Relaxed point defects in Ca3Fe2Re2O12 (P1)

Each is one defect in a periodic cell, named by the atoms that it adds and removes. Nearby atoms may have rearranged, and its site needn't be the most stable one. Unless it was free, the lattice is the bulk crystal's, which may come from another functional.

One interstitial O atom (Ca12Fe8O49Re8), relaxed in r2SCAN+U with the lattice free:
77
Lattice="-10.824 -0.0201 0.0467 5.3899 -5.4944 -7.655 5.3261 -5.5131 7.6263" pbc="T T T"
Fe 2.802 -5.26 -5.783
Fe -2.638 -5.285 -5.684
O -4.343 -4.185 -5.612
O 1.073 -6.3 -5.499
O -4.231 -6.596 -5.302
O -0.326 -8.001 -3.948
O 4.973 -8.033 -3.915
Ca -5.418 -5.054 -3.834
Ca 0.112 -4.926 -3.827
O -2.179 -5.335 -3.716
O 3.105 -5.341 -3.74
O 7.04 -9.28 -2.267
O 1.595 -9.287 -2.221
O -4.228 -6.267 -2.184
O 1.147 -6.283 -2.166
O -3.753 -3.739 -2.222
O 1.666 -3.76 -2.122
Fe -0.016 -7.988 -1.962
Re -2.706 -5.234 -1.981
Fe 5.423 -7.96 -1.935
Re 2.69 -5.281 -1.948
Fe -5.382 -2.487 -1.94
Fe 0.055 -2.46 -1.917
O -1.221 -9.729 -1.681
O 4.186 -9.701 -1.63
O -1.14 -4.102 -1.612
O -1.623 -6.722 -1.534
O 3.769 -6.728 -1.52
O -6.603 -4.182 -1.544
O -7.039 -1.309 -1.492
O -1.646 -1.257 -1.528
O 2.278 -10.66 -0.101
O 7.626 -10.634 -0.122
O -3.063 -5.088 -0.088
Ca 5.322 -10.996 -0.02
Ca -2.596 -8.307 -0.047
Ca 2.802 -8.291 -0.016
O 0.433 -7.957 0.035
O 5.962 -7.882 0.008
Ca -5.377 -5.482 0.002
Ca -0.116 -5.493 -0.029
O 2.262 -5.209 0.014
Ca -0.045 -10.895 0.11
Ca -7.994 -2.866 0.143
Ca -2.534 -2.738 0.081
O -4.821 -2.341 0.07
O 0.541 -2.329 0.114
O -1.497 -6.976 1.439
O 4.109 -6.761 1.366
O -1.315 -9.486 1.523
O 4.337 -9.428 1.525
O -6.775 -1.344 1.492
O -1.357 -1.246 1.534
O -6.35 -3.947 1.569
O -1.078 -3.91 1.559
Re 0.121 -7.974 1.943
Re 5.486 -7.941 1.928
Fe -2.578 -5.387 1.932
Re -5.283 -2.468 1.95
Fe 2.469 -5.779 1.957
Re 0.141 -2.508 1.985
O 2.007 -7.695 2.111
O 0.525 -6.044 2.147
O 6.866 -9.115 2.157
O -4.355 -6.396 2.205
O 1.481 -3.691 2.197
O -3.829 -3.538 2.173
O -0.357 -8.117 3.667
O 5.004 -8.016 3.667
O 3.107 -5.44 3.814
Ca -5.414 -4.981 3.828
O -2.31 -5.439 3.935
Ca -0.071 -4.873 3.955
O 1.096 -6.302 5.41
O -4.349 -6.305 5.486
Re 2.66 -5.312 5.618
Re -2.763 -5.322 5.696
